Relaxed structures: amorphous SiO2/HfO2 with an oxide layer of 50% Gd and 50% Mg

Each slab has the added oxide between SiO2 below and HfO2 above. Learned potentials melted, quenched and relaxed it. DFT then relaxed only its middle, for up to 12 steps.

A slab (Gd4Hf24Mg4O106Si24), relaxed in r2SCAN:
162
Lattice="10.5 0 0 0 10.5 0 0 0 29" pbc="T T F"
O 8.869 8.301 5.445
O 10.175 5.834 5.566
O 0.759 0.532 5.703
O 0.396 3.266 5.748
O 6.502 7.397 5.692
O 6.655 10.052 5.695
O 6.299 2.237 5.832
O 8.28 4 5.847
O 0.887 8.255 6.007
Si 10.03 7.358 6.133
Si 7.415 8.677 6.09
Si 9.808 4.388 6.241
O 5.803 4.938 6.244
Si 6.811 3.659 6.438
Si 0.844 1.93 6.553
Si 6.358 0.833 6.676
Si 0.954 9.727 6.688
Si 6.037 6.415 6.888
O 2.39 1.992 7.116
O 4.859 0.7 7.392
O 2.43 9.941 7.356
O 4.779 7.23 7.529
O 7.738 0.859 7.575
O 9.678 7.114 7.696
O 7.6 8.695 7.732
O 10.159 9.803 7.71
Si 3.263 0.778 7.827
O 10.222 1.77 7.753
O 9.866 4.404 7.856
O 6.827 3.411 8.035
O 7.197 6.24 8.046
Si 9.21 0.554 8.222
Si 8.287 7.394 8.464
O 2.878 5.903 8.597
O 4.265 3.652 8.854
Si 3.914 7.117 8.873
Si 5.895 3.169 9.347
O 2.892 0.5 9.42
Si 10.135 4.499 9.453
O 3.581 8.5 9.634
Si 3.753 4.908 9.663
O 1.091 8.52 9.651
O 9.138 0.639 9.823
O 6.13 1.614 9.795
O 9.961 6.086 9.941
O 4.8 6.205 9.926
O 7.919 7.571 10.018
Si 2.359 9.54 10.042
O 1.073 4.184 10.143
O 9.245 3.346 10.177
O 6.286 4.142 10.517
Mg 6.667 5.966 10.484
Si 0.362 7.376 10.6
Si 9.29 1.876 10.907
O 3.233 4.503 11.147
O 1.555 6.534 11.312
Si 6.503 1.144 11.351
Si 1.682 4.926 11.476
O 9.958 8.205 11.635
O 2.001 9.985 11.58
O 6.822 10.036 11.557
O 0.173 1.548 11.701
O 7.95 1.819 11.8
Hf 7.954 8.439 11.928
O 5.234 1.625 12.177
O 6.766 6.849 12.199
Si 1.29 0.667 12.542
O 1.382 4.478 12.983
O 2.53 1.549 13.08
O 4.903 5.268 13.114
Mg 4.295 0.565 13.414
Gd 3.873 3.466 13.363
Si 5.906 6.386 13.544
O 8.532 8.097 13.775
O 0.591 0.051 13.882
O 5.169 7.772 14.014
Mg 0.006 8.655 14.114
O 1.281 7.202 14.385
O 4.857 2.063 14.724
O 6.9 5.913 14.737
Hf 1.189 5.408 14.859
O 5.012 10.159 14.966
O 2.941 4.403 15.272
Si 5.212 8.592 15.405
Mg 1.138 1.367 15.531
O 9.765 5.485 15.497
Hf 8.356 7.043 15.548
O 2.888 0.697 15.976
Si 4.445 1.153 16.004
O 9.68 8.556 15.981
O 6.711 8.427 16.116
O 0.817 3.245 16.322
O 4.158 8.19 16.539
O 4.437 2.592 17.044
O 8.285 3.223 17.151
Gd 6.3 4.14 17.209
O 0.75 0.482 17.317
Hf 2.839 4.067 17.268
Hf 9.88 4.322 17.341
O 1.333 5.545 17.316
O 7.984 5.889 17.298
O 4.996 0.288 17.396
O 8.074 0.25 17.412
O 4.406 5.307 17.484
Gd 2.65 9.408 17.563
Hf 9.777 9.604 17.656
Hf 6.613 9.492 17.967
O 0.723 8.328 18.231
O 8.375 8.484 18.581
O 2.715 2.675 18.81
O 10.242 2.96 18.893
O 6.049 7.801 18.91
Hf 4.582 1.586 19.017
Gd 8.181 1.832 18.972
O 6.144 2.771 18.958
Hf 1.071 1.504 19.101
Hf 4.514 6.516 19.073
Hf 1.276 6.634 19.066
Hf 7.877 6.66 19.121
O 3.01 7.774 19.057
O 9.818 5.694 19.295
O 2.837 0.201 19.448
O 9.927 0.218 19.545
O 6.342 5.362 19.517
O 6.238 0.159 19.568
O 2.804 5.294 19.568
O 1.074 1.326 21.172
O 4.578 1.321 21.171
O 8.082 1.325 21.175
O 1.078 6.577 21.184
O 4.58 6.572 21.18
O 8.085 6.574 21.179
O 1.081 4.049 21.38
O 4.577 4.045 21.369
O 8.083 4.048 21.374
O 1.082 9.296 21.372
O 4.583 9.294 21.366
O 8.086 9.297 21.369
Hf 2.831 5.163 21.667
Hf 6.33 5.162 21.66
Hf 9.832 5.166 21.668
Hf 2.832 10.411 21.651
Hf 6.334 10.412 21.655
Hf 9.833 10.416 21.657
Hf 1.079 2.574 22.762
Hf 4.578 2.574 22.757
Hf 8.08 2.576 22.761
Hf 1.083 7.83 22.767
Hf 4.584 7.828 22.761
Hf 8.085 7.828 22.762
O 2.828 1.281 23.122
O 6.329 1.281 23.128
O 9.83 1.283 23.132
O 2.832 6.535 23.138
O 6.335 6.532 23.132
O 9.832 6.536 23.142
O 2.832 3.722 23.194
O 6.327 3.723 23.184
O 9.829 3.725 23.194
O 2.835 8.977 23.185
O 6.333 8.975 23.183
O 9.834 8.979 23.189

A slab (Gd4Hf24Mg4O106Si24), relaxed in r2SCAN:
162
Lattice="10.5 0 0 0 10.5 0 0 0 29" pbc="T T F"
O 4.819 0.511 5.439
O 2.461 5.691 5.603
O 5.513 8.206 5.591
O 7.657 6.452 5.744
O 1.726 8.403 5.706
O 7.354 10.024 5.707
O 10.147 10.12 5.679
O 2.208 0.648 5.767
O 3.628 3.132 5.793
O 5.112 5.533 5.78
O 10.402 6.494 5.973
Si 5.764 9.775 6.035
Si 3.611 1.467 6.116
Si 3.704 4.766 6.206
Si 6.106 6.777 6.183
Si 1.471 6.856 6.241
Si 1.202 9.896 6.186
Si 8.765 9.824 6.524
Si 8.962 6.721 6.715
O 8.879 8.307 7.12
O 5.441 9.821 7.642
O 8.666 0.412 7.714
O 3.866 1.414 7.716
O 3.632 4.993 7.826
O 1.766 6.825 7.85
O 6.324 6.992 7.788
O 1.096 9.805 7.79
O 8.414 3.063 7.861
O 8.94 5.704 7.995
Si 5.03 0.634 8.533
Si 7.987 1.631 8.51
O 6.371 1.542 8.583
Si 3.048 6.274 8.671
Si 8.961 4.293 8.791
O 4.09 7.516 8.869
O 0.817 1.441 9.141
O 0.04 3.918 9.152
Si 5.627 7.23 9.188
Si 0.902 10.326 9.28
O 4.616 0.283 10.033
O 8.489 1.526 10.037
Si 0.819 2.787 10.014
O 5.691 5.829 10.044
O 10.129 9.633 9.995
O 6.288 8.39 10.078
O 2.183 9.948 10.136
O 2.704 5.875 10.161
O 8.309 4.41 10.31
O 2.314 3.29 10.4
Si 3.44 10.309 11.05
Si 2.561 4.673 11.217
O 0.034 2.415 11.418
Si 9.101 1.609 11.517
O 8.428 8.2 11.452
Si 9.752 9.202 11.536
Si 5.465 5.538 11.602
Si 6.861 8.502 11.575
O 3.801 8.88 11.716
Si 8.167 4.254 11.959
O 4.09 4.71 11.967
O 3.116 0.95 12.108
O 1.3 5.053 12.076
O 9.26 0.159 12.2
O 6.619 4.683 12.272
O 5.537 7.08 12.299
O 0.393 8.491 12.325
O 8.207 2.642 12.408
O 6.494 9.589 12.613
Mg 1.024 6.821 12.832
O 9.16 5.03 12.938
Si 4.141 7.922 12.941
O 3.009 6.855 13.328
Si 3.161 1.634 13.608
O 2.333 3.056 13.611
Mg 0.57 4.014 13.572
O 4.651 2.072 14.03
Mg 4.181 3.915 13.983
O 4.579 8.681 14.264
O 2.521 0.518 14.601
O 0.728 5.906 14.591
O 8.041 7.4 14.727
Gd 6.791 9.191 14.817
Hf 8.88 5.694 15.097
O 10.047 3.714 15.212
O 7.381 4.414 15.436
Hf 2.476 6.258 15.429
Gd 8.29 2.4 15.532
O 4.095 5.066 15.531
O 7.066 0.615 15.734
O 2.204 8.126 15.732
Hf 3.353 9.665 15.716
O 5.21 9.407 16.524
O 9.485 6.004 17.022
Gd 5.771 4.247 17.191
O 9.717 2.02 17.345
Gd 0.386 4.058 17.3
O 1.789 5.945 17.341
O 2.466 10.086 17.445
O 7.194 2.506 17.498
O 1.862 2.391 17.591
O 6.731 6.209 17.649
O 7.491 9.326 17.631
Hf 6.185 0.618 17.657
O 10.329 9.433 17.716
Mg 0.336 7.504 17.769
O 4.649 1.906 17.901
Hf 0.664 0.71 18.039
Hf 5.953 8.031 18.08
O 4.068 7.44 18.423
O 4.145 4.445 18.68
O 5.047 9.792 18.95
Hf 3.171 2.629 19.031
O 9.531 4.212 18.994
Hf 8.324 5.887 19.002
Hf 8.471 2.467 19.119
Hf 2.866 5.911 19.109
O 9.528 7.503 19.245
Hf 3.173 9.32 19.152
Hf 8.795 9.389 19.162
O 9.802 0.737 19.516
O 7.219 0.751 19.469
O 1.834 7.736 19.544
O 2.101 0.697 19.603
O 1.802 4.21 19.579
O 7.107 4.186 19.571
O 7.064 7.746 19.675
O 3.067 2.45 21.211
O 8.319 2.45 21.229
O 3.062 5.949 21.21
O 8.314 5.954 21.228
O 3.068 9.463 21.212
O 8.323 9.46 21.229
O 0.537 2.45 21.415
O 5.793 2.453 21.421
O 0.534 5.949 21.412
O 5.789 5.954 21.415
O 0.54 9.452 21.417
O 5.794 9.455 21.42
Hf 1.654 0.702 21.697
Hf 6.909 0.704 21.714
Hf 1.65 4.2 21.695
Hf 6.904 4.203 21.711
Hf 1.649 7.701 21.693
Hf 6.904 7.703 21.712
Hf 9.571 2.448 22.811
Hf 4.314 2.452 22.802
Hf 9.568 5.948 22.811
Hf 4.312 5.952 22.799
Hf 4.316 9.455 22.8
Hf 9.573 9.45 22.812
O 0.22 0.699 23.232
O 3.023 0.707 23.172
O 5.463 0.702 23.234
O 8.277 0.703 23.19
O 0.216 4.199 23.229
O 3.019 4.204 23.168
O 5.459 4.205 23.229
O 8.273 4.202 23.185
O 0.216 7.697 23.227
O 3.02 7.704 23.162
O 5.459 7.703 23.23
O 8.274 7.703 23.185

A slab (Gd4Hf24Mg4O106Si24), relaxed in r2SCAN:
162
Lattice="10.5 0 0 0 10.5 0 0 0 28" pbc="T T F"
O 3.666 2.724 5.141
O 3.032 5.545 5.065
O 1.016 7.548 5.099
O 10.329 9.98 5.29
O 8.821 7.913 5.366
O 4.324 0.111 5.526
O 6.169 8.656 5.489
O 1.853 0.997 5.672
O 6.963 6.157 5.729
Si 2.386 6.914 5.746
O 3.54 8.05 5.727
O 9.912 2.078 5.786
Si 3.625 4.202 5.831
Si 10.304 8.427 5.768
Si 3.38 1.358 5.993
Si 7.364 7.682 6.033
Si 0.332 0.782 6.108
Si 4.714 9.126 6.071
O 7.902 3.769 6.218
O 5.187 4.408 6.198
O 10.488 4.592 6.51
Si 6.7 4.818 6.575
Si 9.413 3.357 6.653
O 2.556 3.998 7.054
O 1.871 6.428 7.23
O 10.494 8.426 7.398
Si 1.29 4.928 7.466
O 3.558 1.579 7.6
O 7.48 7.823 7.632
O 0.295 0.471 7.712
O 4.841 9.188 7.672
O 9.469 2.91 8.214
O 6.757 5.049 8.187
Si 10.331 9.633 8.487
Si 7.108 6.572 8.734
O 4.723 3.605 8.814
Si 3.915 2.324 9.018
O 0.861 4.494 8.996
Si 5.174 10.005 9.035
O 6.705 10.492 9.183
O 9.001 9.563 9.367
Si 10.229 3.418 9.538
O 5.7 6.748 9.557
O 1.038 9.548 9.559
O 4.373 0.809 9.667
O 8.294 6.492 9.855
O 0.139 2.08 10.349
O 2.871 2.617 10.332
O 4.781 9.029 10.273
Si 7.838 10.152 10.303
O 9.297 4.196 10.633
Si 5.436 5.873 10.913
O 4.023 5.085 11.123
Si 8.315 5.419 11.106
Si 0.93 9.166 11.132
O 8.407 0.901 11.176
O 6.728 4.982 11.268
O 0.439 7.651 11.26
O 7.176 9.034 11.32
Mg 3.682 0.069 11.378
Si 3.158 3.688 11.531
Si 9.946 1.329 11.645
Si 5.607 8.71 11.666
O 2.444 9.174 11.701
Gd 2.35 6.808 11.824
O 0.199 10.405 11.934
O 5.228 7.144 11.981
O 1.819 4.387 12.123
O 4.146 2.829 12.56
O 8.854 5.709 12.587
O 4.941 9.738 12.689
O 10.149 2.257 12.931
Mg 10.383 4.194 12.88
O 1.825 7.065 13.75
Si 4.516 2.433 14.127
O 5.653 1.288 14.338
O 9.301 0.194 14.608
O 5.901 6.216 14.72
Mg 4.682 9.967 14.652
Gd 0.969 0.691 14.85
O 3.079 2.069 14.782
O 10.129 4.829 14.782
Gd 8.18 6.181 14.79
O 5.168 3.713 14.947
Hf 7.544 0.468 15.197
O 3.126 5.332 15.243
Hf 0.999 6.285 15.243
O 6.487 9.251 15.17
O 2.774 9.727 15.18
Si 4.762 5.31 15.326
O 9.885 7.538 15.288
O 0.803 2.383 16.319
O 7.714 2.084 16.515
Gd 2.709 3.512 16.579
O 8.028 4.71 16.802
O 0.766 10.017 16.846
O 7.888 7.41 16.854
O 1.373 7.508 16.868
O 4.762 10.194 16.861
O 0.931 4.932 16.995
O 4.958 5.055 16.961
O 4.412 7.702 16.96
Hf 9.765 8.598 17.043
Hf 2.784 9.058 17.019
O 8.105 9.989 16.955
Hf 9.833 3.581 17.092
Hf 6.237 8.637 17.166
Hf 6.275 3.379 17.373
O 4.417 2.463 17.503
O 9.742 2.007 18.364
Hf 4.737 0.776 18.509
Hf 8.178 0.803 18.509
Hf 8.017 6.055 18.452
Hf 4.421 6.304 18.548
O 9.834 7.178 18.48
Mg 0.759 0.596 18.558
Hf 1.192 6.213 18.566
O 6.264 7.172 18.707
O 2.817 10.374 18.677
O 6.484 1.94 18.765
O 2.837 4.804 18.837
O 6.466 4.603 18.949
O 9.72 4.651 18.878
O 2.786 7.426 18.902
O 6.319 9.891 18.893
O 9.683 9.871 18.959
O 1.056 0.592 20.576
O 4.564 0.594 20.571
O 8.067 0.588 20.58
O 1.053 5.839 20.576
O 4.562 5.839 20.572
O 8.058 5.838 20.576
O 1.057 3.315 20.765
O 4.56 3.317 20.765
O 8.057 3.31 20.765
O 1.061 8.567 20.768
O 4.565 8.569 20.756
O 8.067 8.564 20.767
Hf 2.808 4.435 21.058
Hf 6.311 4.435 21.059
Hf 9.806 4.434 21.058
Hf 2.814 9.686 21.054
Hf 6.318 9.687 21.054
Hf 9.814 9.687 21.065
Hf 4.561 7.104 22.149
Hf 8.059 1.85 22.161
Hf 1.059 1.85 22.157
Hf 4.561 1.852 22.154
Hf 1.058 7.101 22.157
Hf 8.06 7.099 22.158
O 2.815 0.562 22.522
O 6.312 0.563 22.524
O 9.814 0.561 22.537
O 2.809 5.814 22.522
O 6.311 5.813 22.528
O 9.808 5.81 22.528
O 2.808 3.003 22.585
O 6.309 3.004 22.589
O 9.808 3.002 22.585
O 2.814 8.253 22.579
O 6.309 8.254 22.58
O 9.811 8.252 22.593

A slab (Gd4Hf24Mg4O106Si24), relaxed in r2SCAN:
162
Lattice="10.5 0 0 0 10.5 0 0 0 29" pbc="T T F"
O 9.397 2.346 5.42
O 8.346 4.826 5.427
O 0.727 4.237 5.453
Si 9.644 3.925 5.821
O 1.41 1.772 5.889
O 10.32 10.194 5.91
O 6.551 6.678 6.033
O 3.377 3.662 6.097
Si 10.37 1.303 6.206
Si 1.814 3.294 6.3
O 2.364 9.515 6.414
Si 7.235 5.285 6.543
O 4.699 8.564 6.638
O 6.019 4.172 6.688
Si 0.819 9.331 6.865
O 4.219 6.012 6.958
Si 5.361 7.169 7.025
Si 4.443 4.417 7.081
O 0.429 7.787 7.194
O 9.6 4.135 7.408
Si 3.451 9.07 7.543
O 9.992 1.498 7.787
O 1.483 3.366 7.898
O 7.773 5.666 8.053
O 2.749 7.837 8.38
O 0.869 9.965 8.365
Si 0.24 4.218 8.527
Si 1.226 7.245 8.542
O 4.053 10.207 8.546
O 4.112 3.984 8.605
O 0.948 5.666 8.638
O 5.928 7.349 8.553
Si 10.428 0.563 9.04
Si 7.316 6.783 9.138
O 8.298 8.052 9.202
O 6.513 10.033 9.603
O 9.094 10.496 9.731
Si 4.936 10.095 9.923
O 0.695 7.783 9.989
O 0.854 1.305 10.128
O 0.014 3.72 10.051
Si 7.95 9.399 10.11
Si 4.011 3.971 10.17
O 2.64 3.254 10.589
O 7.046 6.132 10.615
Si 1.117 2.744 10.791
O 5.281 3.21 10.819
O 3.964 5.489 10.809
O 4.434 8.79 10.766
O 4.56 0.819 10.916
Si 0.812 8.111 11.565
O 7.878 8.942 11.61
Si 5.253 1.94 11.86
O 2.369 7.731 12.025
O 0.463 9.611 11.982
Si 7.1 5.601 12.119
O 6.784 1.45 12.191
O 8.307 4.546 12.217
Si 3.745 8.579 12.197
O 1.021 2.648 12.388
Si 4.21 5.636 12.394
O 10.41 7.121 12.506
O 5.681 4.984 12.691
O 4.672 7.248 12.863
Mg 8.863 8.312 13.112
O 4.534 2.374 13.239
O 2.964 5.077 13.239
O 7.255 6.777 13.31
O 3.803 9.705 13.266
O 8.967 2.236 13.373
Gd 0.336 0.666 13.461
Si 7.699 1.149 13.47
Mg 2.713 3.044 13.512
Mg 1.031 5.826 13.459
Si 8.857 3.866 13.584
O 8.604 10.312 13.73
O 10.159 4.588 14.197
Si 5.905 7.304 14.154
O 1.948 1.667 14.655
O 7.73 4.064 14.727
O 6.337 8.699 14.748
Mg 3.029 10.456 14.8
O 6.885 1.178 14.868
O 1.267 9.579 14.881
O 5.124 6.317 15.177
O 1.583 6.491 15.213
O 9.233 8.334 15.337
Gd 5.836 3.246 15.518
Hf 7.807 9.815 15.693
O 3.484 3.948 15.829
Hf 0.693 8.158 16.039
Hf 3.34 5.951 16.063
Gd 9.206 4.997 16.344
O 9.272 0.47 16.518
O 3.639 0.561 16.491
Gd 2.088 2.313 16.727
O 2.915 7.783 17.012
O 0.045 3.503 17.144
O 7.08 4.524 17.223
O 6.226 2.059 17.302
O 10.291 6.663 17.39
O 6.751 10.004 17.461
O 7.117 7.295 17.717
Hf 4.94 0.602 17.917
O 0.598 9.157 17.886
O 3.722 5.609 18.075
Hf 9.855 0.235 18.314
O 3.662 2.376 18.334
O 0.878 1.494 18.75
Hf 7.064 5.646 18.874
Hf 3.581 7.556 18.869
O 4.758 9.254 18.855
Hf 7.033 2.708 19.012
Hf 6.82 8.66 19.021
Hf 10.457 3.297 19.141
Hf 10.356 7.671 19.078
O 8.595 4.163 19.176
O 8.841 9.22 19.182
Hf 3.645 3.972 19.372
O 8.79 1.6 19.491
O 1.681 4.17 19.452
O 5.697 4.191 19.491
O 5.473 6.894 19.64
O 1.772 7.095 19.636
O 5.641 1.353 19.691
O 8.698 6.679 19.702
O 0.066 2.806 21.234
O 3.572 2.802 21.232
O 7.072 2.804 21.233
O 0.064 8.058 21.246
O 3.571 8.054 21.244
O 7.072 8.056 21.245
O 0.073 0.278 21.433
O 3.573 0.275 21.43
O 7.074 0.276 21.433
O 0.074 5.531 21.44
O 3.574 5.529 21.436
O 7.075 5.529 21.437
Hf 1.823 1.391 21.715
Hf 5.325 1.39 21.715
Hf 8.823 1.394 21.718
Hf 1.823 6.644 21.729
Hf 5.325 6.643 21.729
Hf 8.823 6.647 21.733
Hf 0.074 4.055 22.821
Hf 3.574 4.053 22.818
Hf 7.075 4.053 22.82
Hf 0.072 9.31 22.828
Hf 3.573 9.309 22.824
Hf 7.073 9.309 22.827
O 1.822 2.761 23.186
O 5.323 2.76 23.187
O 8.822 2.761 23.193
O 1.821 8.014 23.199
O 5.322 8.014 23.201
O 8.82 8.015 23.207
O 1.824 10.456 23.246
O 5.322 10.456 23.247
O 8.823 10.458 23.249
O 1.827 5.201 23.252
O 5.324 5.2 23.251
O 8.825 5.202 23.253

A slab (Gd4Hf24Mg4O106Si24), relaxed in r2SCAN:
162
Lattice="10.5 0 0 0 10.5 0 0 0 29" pbc="T T F"
O 9.19 0.723 5.373
O 6.332 1.3 5.353
O 3.861 0.31 5.516
O 1.359 10.039 5.599
O 3.289 8.157 5.78
O 3.444 5.372 5.932
Si 7.74 1.018 6.127
Si 10.483 0.13 6.245
Si 4.929 1.329 6.206
Si 2.856 9.693 6.162
O 4.402 2.863 6.287
Si 3.821 6.833 6.559
O 5.456 6.79 6.576
O 7.414 4.981 6.846
O 1.947 3.514 6.932
Si 3.469 4.04 6.882
O 8.003 7.577 6.942
O 7.447 10.14 6.909
O 0.426 1.409 7.115
O 7.867 2.301 7.114
O 9.841 3.925 7.08
O 9.927 9.384 7.118
Si 6.879 6.454 7.27
Si 0.567 2.962 7.506
Si 8.284 3.799 7.541
Si 8.409 9.022 7.547
O 5.157 0.792 7.74
O 3.045 9.826 7.792
O 3.082 6.84 8.037
O 3.98 4.497 8.387
O 5.314 8.679 8.56
Si 4.472 10.071 8.566
O 6.716 6.516 8.89
O 0.556 2.949 9.124
O 8.104 3.951 9.133
O 8.279 9.181 9.139
Si 3.332 5.735 9.175
O 8.243 1.27 9.53
Si 5.639 7.475 9.703
O 2.004 5.056 9.772
O 2.876 2.303 9.939
Si 7.803 2.697 10.13
Si 1.704 3.473 10.131
O 4.374 6.492 10.134
O 4.218 10.456 10.14
O 6.18 2.702 10.327
Si 8.581 10.354 10.273
O 10.132 10.436 10.717
Si 3.312 1.109 10.932
O 5.863 8.086 11.176
O 4.145 4.092 11.478
O 8.518 2.871 11.576
O 7.602 10.214 11.562
O 2.082 0.445 11.663
Si 5.323 3.019 11.652
O 1.536 3.617 11.74
Mg 5.659 9.966 11.816
O 4.557 1.554 11.967
Si 0.624 10.228 12.004
O 0.806 8.697 12.268
Si 2.839 4.325 12.483
O 6.342 3.648 12.737
O 2.854 5.903 12.677
O 8.65 5.135 12.82
Si 7.998 3.654 12.899
Gd 4.957 7.049 13.194
Mg 1.682 7.373 13.214
O 10.482 0.578 13.263
Mg 7.829 9.37 13.324
O 8.222 7.558 13.733
O 5.785 9.235 13.687
O 3.136 3.456 13.786
Si 9.07 6.216 13.978
O 0.182 6.399 14.202
O 3.32 7.927 14.216
O 8.25 3.045 14.356
Si 10.233 0.201 14.841
O 8.852 9.871 14.924
O 8.398 5.728 15.407
Mg 4.633 8.778 15.35
O 1.048 9.959 15.412
O 5.725 4.089 15.574
O 5.681 7.092 15.638
Hf 3.28 3.211 15.719
O 10.082 1.557 15.795
O 3.363 1.17 15.87
Hf 7.66 3.936 16.05
O 3.286 5.289 16.076
Gd 7.998 8.051 16.125
Gd 1.301 6.395 16.233
O 1.417 3.401 16.33
Gd 5.446 0.973 16.841
Si 0.05 2.69 16.803
Hf 5.092 5.61 16.806
O 9.956 7.608 17.027
Hf 2.221 10.203 16.996
O 9.614 4.006 17.125
O 6.975 9.872 17.099
O 7.251 2.332 17.195
O 4.184 9.451 17.192
O 2.135 8.121 17.407
O 4.252 3.094 17.518
O 6.911 4.975 17.87
O 0.427 9.976 18.137
O 0.176 2.212 18.374
O 1.073 5.934 18.422
O 7.31 7.691 18.404
O 4.531 6.474 18.529
O 2.706 0.886 18.631
Hf 0.193 7.836 18.832
Hf 3.705 8.168 18.911
O 5.769 0.977 19.003
Hf 7.113 9.69 19.029
Hf 0.063 4.407 19.101
Hf 7.097 2.542 19.163
O 8.377 0.903 19.34
Hf 3.581 2.497 19.272
Hf 7.408 6.106 19.443
O 9.33 6.147 19.447
Hf 10.279 0.581 19.548
O 5.43 3.504 19.832
O 1.923 3.603 19.753
O 8.728 3.683 19.795
O 1.916 8.595 19.828
O 5.374 8.93 19.782
O 9.125 9.071 19.763
O 0.157 2.199 21.371
O 3.654 2.2 21.373
O 7.156 2.2 21.372
O 3.655 7.449 21.377
O 0.158 7.45 21.376
O 7.153 7.451 21.376
O 0.154 4.721 21.564
O 3.655 4.722 21.569
O 7.155 4.722 21.567
O 0.155 9.971 21.567
O 3.658 9.974 21.566
O 7.154 9.971 21.57
Hf 1.904 3.604 21.857
Hf 5.405 3.605 21.857
Hf 8.905 3.604 21.857
Hf 1.906 8.854 21.86
Hf 5.404 8.853 21.863
Hf 8.905 8.854 21.861
Hf 0.156 0.939 22.953
Hf 3.656 0.939 22.954
Hf 7.156 0.937 22.955
Hf 0.155 6.187 22.955
Hf 3.654 6.188 22.958
Hf 7.155 6.188 22.956
O 1.904 2.228 23.329
O 5.406 2.222 23.324
O 8.905 2.224 23.325
O 1.905 7.478 23.332
O 5.402 7.473 23.332
O 8.905 7.475 23.33
O 1.902 5.036 23.383
O 5.406 5.032 23.386
O 8.905 5.034 23.384
O 1.906 10.288 23.382
O 5.404 10.282 23.391
O 8.906 10.284 23.387

A slab (Gd4Hf24Mg4O106Si24), relaxed in r2SCAN:
162
Lattice="10.5 0 0 0 10.5 0 0 0 29" pbc="T T F"
O 3.067 4.83 5.412
O 5.625 4.54 5.532
O 4.667 7.1 5.48
O 2.52 8.545 5.607
O 5.421 1.825 5.793
O 1.335 2.779 5.822
Si 4.436 5.567 5.926
O 0.04 7.7 5.942
O 4.965 9.688 5.925
O 0.708 10.421 5.864
O 9.241 5.176 6.052
Si 4.02 8.399 6.216
O 3.071 0.876 6.313
O 7.597 3.036 6.291
Si 1.106 8.886 6.324
Si 1.522 1.25 6.427
Si 5.995 3.208 6.397
Si 2.011 4.146 6.454
Si 4.64 0.647 6.558
Si 10.241 6.297 6.72
O 1.077 5.396 6.908
Si 8.636 4.002 7.022
O 4.352 5.691 7.547
O 9.753 3.099 7.763
O 2.792 3.655 7.807
O 3.855 8.33 7.846
O 5.402 3.393 7.921
O 1.115 1.322 7.972
O 1.316 8.785 7.951
O 5.012 0.699 8.142
O 9.558 6.74 8.139
O 7.817 4.798 8.178
Si 4.153 4.334 8.406
Si 10.461 2.067 8.78
Si 2.661 8.774 8.868
Si 8.626 5.834 9.108
O 9.372 0.977 9.19
O 8.221 9.152 9.578
O 3.14 10.134 9.569
Si 4.559 0.435 9.662
O 4.009 4.673 9.926
O 7.458 6.578 9.914
O 0.524 2.845 10.055
O 9.578 5.071 10.197
Si 9.276 10.251 10.192
O 2.214 7.914 10.284
O 5.708 10.025 10.37
O 4.271 1.717 10.578
O 0.254 9.74 10.63
Si 7.163 9.53 10.815
Mg 3.436 6.188 10.869
Si 0.045 4.058 11.013
Si 6.751 6.772 11.336
O 8.22 0.152 11.403
O 1.44 4.821 11.433
Si 1.267 8.773 11.436
O 5.156 6.759 11.455
O 7.091 8.3 11.843
Si 4.481 2.163 12.137
O 9.827 3.443 12.318
O 0.376 7.735 12.329
O 5.971 2.6 12.407
O 3.401 3.317 12.548
O 7.239 5.78 12.518
O 2.273 9.521 12.461
Si 2.34 4.489 12.765
O 3.115 5.909 12.972
O 4.032 0.873 13.094
Gd 7.67 3.655 13.16
O 1.338 1.285 13.331
Si 2.568 0.276 13.524
O 8.656 1.5 13.634
Gd 5.333 6.4 13.78
O 9.061 9.146 13.838
Si 10.212 7.997 13.855
O 1.327 4.167 13.974
O 4.19 8.203 14.086
Hf 10.434 2.362 14.209
Mg 2.461 7.43 14.173
Si 8.547 0.094 14.477
O 9.94 6.552 14.53
O 6.097 4.465 14.67
O 0.974 8.58 14.659
O 9.279 3.912 14.964
O 7.052 10.398 15.006
O 2.726 0.055 15.176
Gd 5.12 9.537 15.399
O 9.785 0.534 15.532
Hf 0.338 5.038 15.527
O 2.206 6.233 15.737
O 0.9 2.837 16.052
O 5.886 7.45 16.056
Mg 0.915 9.787 16.085
Hf 6.066 4.016 16.503
O 4.811 2.471 16.772
Gd 2.568 1.758 16.969
O 7.497 2.777 17.213
Mg 9.454 1.508 17.367
O 4.527 5.157 17.477
O 4.641 10.47 17.496
O 0.68 5.336 17.565
O 7.293 5.337 17.583
Hf 2.323 6.653 17.642
O 0.794 0.501 17.663
O 1.474 8.4 17.671
O 7.82 0.269 17.754
Hf 5.854 6.81 17.909
Hf 6.154 1.366 17.968
O 3.988 7.682 18.33
O 9.618 3.021 18.741
O 2.522 3.109 18.806
O 9.585 8.427 18.854
O 6.351 8.388 18.988
Hf 7.912 4.159 19.111
Hf 0.688 9.662 19.137
O 5.944 3.047 19.186
Hf 0.665 4.185 19.194
Hf 4.411 9.449 19.209
Hf 8.05 9.489 19.242
Hf 4.233 4.187 19.263
O 2.521 5.575 19.574
O 2.634 10.36 19.642
O 5.96 0.319 19.717
O 9.484 5.331 19.732
O 5.892 5.572 19.724
O 9.583 0.318 19.766
O 0.79 4.303 21.316
O 4.287 4.301 21.317
O 7.787 4.302 21.315
O 0.789 9.553 21.314
O 4.287 9.551 21.315
O 7.789 9.552 21.313
O 0.79 1.58 21.509
O 4.289 1.579 21.51
O 7.788 1.578 21.508
O 0.789 6.829 21.509
O 4.289 6.827 21.512
O 7.79 6.828 21.508
Hf 2.538 0.466 21.799
Hf 6.038 0.466 21.798
Hf 9.539 0.466 21.797
Hf 2.538 5.715 21.801
Hf 6.039 5.715 21.8
Hf 9.539 5.715 21.8
Hf 0.79 3.051 22.898
Hf 4.289 3.05 22.9
Hf 7.789 3.05 22.899
Hf 0.789 8.302 22.899
Hf 4.29 8.301 22.9
Hf 7.79 8.301 22.896
O 2.54 1.903 23.323
O 6.039 1.905 23.323
O 9.538 1.903 23.322
O 2.536 4.346 23.276
O 6.038 4.347 23.275
O 9.539 4.344 23.272
O 2.539 7.154 23.325
O 6.04 7.156 23.322
O 9.539 7.154 23.324
O 2.537 9.596 23.273
O 6.04 9.596 23.272
O 9.537 9.595 23.27
